Relaxed surfaces of MnF6K5ZrNbO5 (P-421m)

Miller indices refer to the conventional cell with roughly a = 5.7 Å, c = 17.6 Å. A slab's termination, or an adsorbate's site, needn't be the most stable one. Unless it was free, the lattice is the bulk crystal's, which may come from another functional.

A (001) slab (12 F, 10 K, 2 Mn, 2 Nb, 10 O and 2 Zr atoms), relaxed in r2SCAN+rVV10+U with the first 14 atoms held:
38
Lattice="5.7119 0 0 0 5.7119 0 0 0 30.7028" pbc="T T F"
Nb 0 2.856 13.915
Zr 2.856 0 13.987
O 1.388 1.468 14.099
O 4.324 1.468 14.099
O 1.388 4.244 14.099
O 4.324 4.244 14.099
K 0 0 16.015
K 2.856 2.856 16.015
F 2.856 0 16.143
F 0 2.856 16.098
F 0 0 18.629
F 2.856 2.856 18.629
K 2.856 0 18.736
K 0 2.856 18.696
F 2.856 0 7.844
F 0 2.856 7.791
K 0 0 7.927
K 2.856 2.856 7.927
O 1.468 1.388 9.823
O 4.244 1.388 9.823
O 1.468 4.324 9.823
O 4.244 4.324 9.823
Zr 0 2.856 9.932
Nb 2.856 0 10.003
O 2.856 0 11.914
K 0 0 11.967
O 0 2.856 12.009
K 2.856 2.856 11.967
Mn 0 0 20.778
F 3.995 1.139 20.788
F 1.138 1.718 20.767
Mn 2.856 2.856 20.778
F 4.574 3.994 20.767
F 1.717 4.573 20.788
K 2.856 0 22.838
K 0 2.856 22.821
F 0 0 22.906
F 2.856 2.856 22.906

A (100) slab (24 F, 20 K, 4 Mn, 4 Nb, 20 O and 4 Zr atoms), relaxed in r2SCAN+rVV10+U:
76
Lattice="5.7119 0 0 0 17.6286 0 0 0 27.0644" pbc="T T F"
O 2.02 11.139 7.961
O 1.322 6.662 8.088
F 3.985 17.613 8.085
K 0.07 8.928 8.483
K 0.217 12.964 9.096
K 2.925 2.049 9.235
K 5.709 4.671 9.21
Mn 5.621 17.623 9.193
F 0.107 15.544 9.345
K 2.969 15.552 9.301
F 0.076 2.073 9.35
F 2.992 4.671 9.388
Zr 2.593 6.792 9.432
O 2.909 8.85 9.377
Nb 2.823 10.766 9.506
F 3.029 12.974 9.642
O 4.653 10.919 10.191
F 1.671 0.001 10.283
O 4.497 6.659 10.572
O 1.613 10.94 10.887
F 4.496 17.623 10.927
O 1.483 6.63 11.03
Mn 2.769 0.012 12.069
K 5.653 2.036 12.095
F 2.79 2.124 12.095
Nb 5.535 6.863 12.112
O 5.607 8.762 12.13
Zr 5.552 10.83 12.067
F 5.635 12.987 12.062
F 2.784 15.533 12.118
K 5.651 15.601 12.093
K 2.772 4.682 12.194
F 5.617 4.657 12.159
K 2.694 8.761 12.214
K 2.722 12.991 12.232
F 1.101 0.002 13.282
O 4.026 10.937 13.336
O 4.111 6.68 13.409
O 1.17 6.692 13.73
O 1.255 10.95 13.657
F 3.957 -0.001 13.784
K 5.578 4.639 14.834
F 5.64 2.098 14.948
O 2.751 8.868 14.936
K 5.551 8.868 14.851
K 5.628 12.949 14.871
F 2.761 12.972 14.908
K 2.795 2.029 14.973
F 2.779 4.643 15.004
Zr 2.696 6.8 14.999
Nb 2.679 10.768 14.954
F 5.646 15.507 14.971
K 2.797 15.594 14.971
Mn 5.625 17.619 14.997
O 4.34 10.999 16.035
F 1.64 0.007 16.14
O 4.468 6.691 16.179
O 1.643 10.97 16.495
F 4.526 0.001 16.783
O 1.796 6.712 16.875
F 0.173 4.657 17.424
Nb 5.679 6.865 17.56
Zr 5.45 10.839 17.634
F 2.963 2.086 17.721
O 0.053 8.781 17.689
F 0.136 12.961 17.675
F 2.932 15.558 17.716
K 0.113 2.079 17.764
K 0.069 15.583 17.83
Mn 2.765 0.008 17.873
K 2.854 12.959 17.855
K 3.073 4.667 17.97
K 2.926 8.706 18.576
F 1.128 0.018 18.981
O 4.18 10.97 18.978
O 4.875 6.492 19.106

A (111) slab (36 F, 30 K, 6 Mn, 6 Nb, 30 O and 6 Zr atoms), relaxed in r2SCAN+rVV10+U with the first 42 atoms held:
114
Lattice="8.0779 0 0 4.039 18.0854 0 0 0 27.3797" pbc="T T F"
O 2.019 4.717 11.649
K 6.058 13.803 11.717
K 10.097 13.842 11.726
O 6.058 4.691 11.76
K 4.039 6.788 12.181
K 8.078 6.788 12.181
F 4.438 15.816 12.178
F 7.679 15.816 12.178
O 6.058 8.884 12.603
K 6.058 17.819 12.637
K 10.097 17.858 12.646
O 2.019 8.858 12.714
K 4.039 10.739 13.087
K 8.078 10.739 13.087
F 2.019 2.261 13.216
F 6.058 2.304 13.226
O 4.096 4.253 13.673
O 8.021 4.253 13.673
Zr 2.019 4.362 13.697
Nb 6.058 4.432 13.714
F 4.039 13.287 13.67
F 8.078 13.287 13.67
F 10.097 15.483 13.765
O 6.058 6.292 14.14
Mn 4.039 15.379 14.15
Mn 8.078 15.379 14.15
O 2.019 6.382 14.16
F 6.058 15.305 14.542
Nb 2.019 8.241 14.586
Zr 6.058 8.311 14.602
O 3.982 8.42 14.627
O 8.135 8.42 14.627
F 4.039 17.472 14.629
F 8.078 17.472 14.629
F 6.058 10.413 15.084
F 10.097 10.369 15.074
K 4.039 1.935 15.213
K 8.078 1.935 15.213
O 6.058 3.815 15.585
O 2.019 3.789 15.697
K 6.058 12.94 15.663
K 10.097 12.901 15.654
O 2.02 5.905 7.827
K 10.098 15.15 7.971
K 3.898 7.84 8.164
K 8.219 7.841 8.163
F 8.352 17.023 8.221
F 11.843 17.023 8.221
K 2.02 0.521 8.743
O 10.098 9.8 8.712
O 6.059 9.796 8.792
K 6.059 0.641 9.009
K 4.043 11.565 9.23
K 8.074 11.565 9.23
F 2.02 3.232 9.305
F 6.059 3.142 9.401
Nb 2.019 5.352 9.525
O 4.057 5.206 9.564
O 8.06 5.206 9.563
F 3.778 14.184 9.738
F 8.339 14.184 9.738
Zr 6.059 5.192 9.869
F 6.059 16.256 9.91
O 6.059 7.243 10.05
Mn 4.062 16.27 10.133
Mn 8.055 16.27 10.133
O 2.019 7.171 10.225
Nb 6.059 9.135 10.507
Zr 10.097 9.203 10.545
F 10.097 16.338 10.52
O 4.113 9.303 10.721
O 8.004 9.304 10.721
F 0.068 0.278 10.787
F 3.971 0.278 10.787
F 6.058 11.306 11.131
K 3.918 2.875 11.174
K 8.199 2.875 11.174
F 10.098 11.322 11.214
K 3.957 5.821 16.088
K 8.159 5.821 16.088
F 3.658 14.873 16.155
F 8.46 14.873 16.155
K 6.056 16.887 16.541
K 10.096 16.971 16.489
O 2.02 7.925 16.666
O 6.058 7.857 16.696
F 2.019 1.33 17.039
K 4.048 9.913 17.114
K 8.066 9.91 17.114
Zr 6.058 3.583 17.511
F 6.059 1.417 17.635
O 4.046 3.311 17.639
O 8.071 3.312 17.639
F 3.796 12.508 17.738
F 8.314 12.508 17.735
Nb 2.019 3.515 17.764
F 6.056 14.422 18.029
Mn 3.978 14.543 18.141
Mn 8.134 14.543 18.14
O 2.02 5.399 18.169
O 6.058 5.481 18.204
F 4.04 16.562 18.335
F 8.071 16.563 18.332
Nb 6.058 7.376 18.447
Zr 2.019 7.38 18.5
O 4.134 7.435 18.828
O 7.984 7.434 18.825
F 10.094 14.402 18.92
K 3.865 0.938 18.968
K 8.252 0.937 18.968
F 6.06 9.339 18.969
F 10.097 9.431 19.042
O 2.019 2.654 19.353
K 10.091 11.887 19.506

A (110) slab (36 F, 30 K, 6 Mn, 6 Nb, 30 O and 6 Zr atoms), relaxed in r2SCAN+rVV10+U with the first 38 atoms held:
114
Lattice="8.0779 0 0 0 17.6286 0 0 0 26.0561" pbc="T T F"
K 6.058 2.04 11.819
K 2.019 2.08 11.819
F 6.058 4.633 11.819
F 2.019 4.678 11.819
O 0.057 6.677 11.819
O 3.982 6.677 11.819
Zr 6.058 6.788 11.819
Nb 2.019 6.861 11.819
O 2.019 8.768 11.819
O 6.058 8.861 11.819
Zr 2.019 10.84 11.819
Nb 6.058 10.768 11.819
O 4.096 10.952 11.819
O 8.021 10.952 11.819
F 2.019 12.996 11.819
F 6.058 12.951 11.819
K 6.058 15.549 11.819
K 2.019 15.589 11.819
F 4.438 17.614 11.819
F 7.679 17.614 11.819
F 2.019 0.015 13.44
Mn 0 0 13.838
Mn 4.039 0 13.838
F 0 2.147 13.838
F 4.039 2.147 13.838
K 0 4.761 13.838
K 4.039 4.761 13.838
O 2.019 6.677 13.781
K 0 8.814 13.838
K 4.039 8.814 13.838
O 6.058 10.952 13.781
K 0 12.868 13.838
K 4.039 12.868 13.838
F 0 15.482 13.838
F 4.039 15.482 13.838
O 6.058 6.677 13.895
O 2.019 10.952 13.895
F 6.058 0.015 14.237
O 4.141 6.691 7.451
O 7.984 6.69 7.451
O 0.101 10.937 7.452
O 3.947 10.937 7.453
O 6.063 8.764 7.599
O 2.024 8.866 7.598
F 2.024 4.692 7.726
F 6.065 12.937 7.717
F 0.184 17.605 7.651
F 3.859 17.603 7.651
F 6.062 4.759 7.812
Zr 2.018 6.796 7.768
Nb 6.059 6.876 7.814
Nb 2.019 10.756 7.815
Zr 6.055 10.832 7.769
F 2.025 12.868 7.814
K 6.058 15.629 7.848
K 2.021 1.925 7.9
K 6.06 2.093 7.885
K 2.02 15.64 7.927
F 6.059 0.039 9.424
O 6.059 6.808 9.624
O 2.019 10.82 9.624
F 0.008 2.154 9.673
F 4.033 2.154 9.672
O 2.02 6.751 9.66
O 6.059 10.88 9.66
F 4.062 15.474 9.68
F 8.056 15.474 9.679
K 0.026 4.74 9.816
K 4.014 4.741 9.815
K 0 8.815 9.838
K 4.038 8.815 9.838
K 4.058 12.89 9.814
K 8.059 12.889 9.813
Mn 4.056 17.626 9.767
Mn 8.062 17.626 9.767
F 2.02 17.624 9.996
F 2.02 4.604 15.808
O 4.104 6.645 15.841
O 8.013 6.644 15.841
O 0.064 10.985 15.842
O 3.975 10.985 15.842
F 6.059 13.034 15.815
F 6.058 4.628 15.866
O 6.059 8.768 15.935
O 2.02 8.861 15.933
F 2.019 12.992 15.863
F 0.327 17.621 15.861
F 3.714 17.621 15.861
K 2.02 2.037 16.005
K 6.058 2.019 16.025
Nb 6.058 6.861 16.034
Nb 2.019 10.768 16.034
K 2.02 15.566 16.005
K 6.058 15.636 16.027
Zr 2.019 6.786 16.075
Zr 6.058 10.846 16.076
F 0.002 2.07 17.723
F 4.037 2.07 17.724
F 0.004 15.557 17.729
F 4.036 15.557 17.729
Mn 0.042 -0.001 17.935
Mn 3.998 -0.001 17.936
F 6.059 0.003 17.895
K 4.058 4.757 17.88
K 8.058 4.757 17.88
O 6.058 6.638 17.851
O 2.019 10.989 17.851
K 0.017 12.871 17.882
K 4.02 12.871 17.883
O 2.02 6.632 17.963
O 6.059 10.998 17.963
K 4.038 8.814 18.074
K 8.076 8.815 18.074
F 2.02 0.003 18.4
